Cubic FrRbMnF6 from first principles

The starting structure is a guess, made by putting other elements into another crystal's structure, with its cell estimated from like compounds, by learned potentials and a fit to DFT's volumes.

How was it computed?
HSE06: hybrid DFT, gave the structure
r2SCAN: meta-GGA DFT, relaxed for itself
HISS: hybrid DFT, at the HSE06 geometry

Computing times, on virtual CPUs of a shared AMD EPYC server
Method | k-points | One run
HSE06 | 5×5×5 | 80 s on 6 CPUs
r2SCAN | 5×5×5 | 60 s on 1 CPU
r2SCAN+rVV10 | 5×5×5 | 39 s on 1 CPU
HISS | 3×3×3 | 58 s on 2 CPUs
One run is the wall time to compute the 9-atom cell from scratch, at fixed geometry with those k-points, plus any analysis of its bands, orbitals and charges, which differs between methods.

The formation energy's elemental references include antiferromagnetic fcc Mn. HISS is a doubly range-separated hybrid on PBE, with exact exchange only at middle range. Bulk FrRbMnF6 was computed with parallel spins. At its relaxed geometry under PBEsol, the lower of two antiparallel starts ends within 15 meV per magnetic atom, so the true order is left open.

Where are the atoms?
data_FrRbMnF6
_symmetry_space_group_name_H-M 'F-43m'
_symmetry_Int_Tables_number 216
_cell_length_a 9.015
_cell_length_b 9.015
_cell_length_c 9.015
_cell_angle_alpha 90
_cell_angle_beta 90
_cell_angle_gamma 90
loop_
_atom_site_label
_atom_site_fract_x
_atom_site_fract_y
_atom_site_fract_z
F1 0.0497 0.25 0.25
Mn1 0.25 0.25 0.25
Rb1 0 0 0.5
Fr1 0 0 0

Mn has 6 F at 1.81 Å.

What does the calculation predict?
Property | HSE06 | r2SCAN | HISS
Band gap (eV) | 5.60 | 3.62 | 6.51
Formation energy (eV/atom) | −2.782 | −2.990 | n/a
Spin moment per atom (μB) | 0.33 | 0.33 | 0.33
Volume per atom (Å³) | 20.35 | 19.44 | n/a
Harmonic-mean electron mass (m_e) | n/a | 3.954 | n/a

What is known of its stability?
At 0 K, PBEsol in a DFT program finds no imaginary vibration at the zone centre.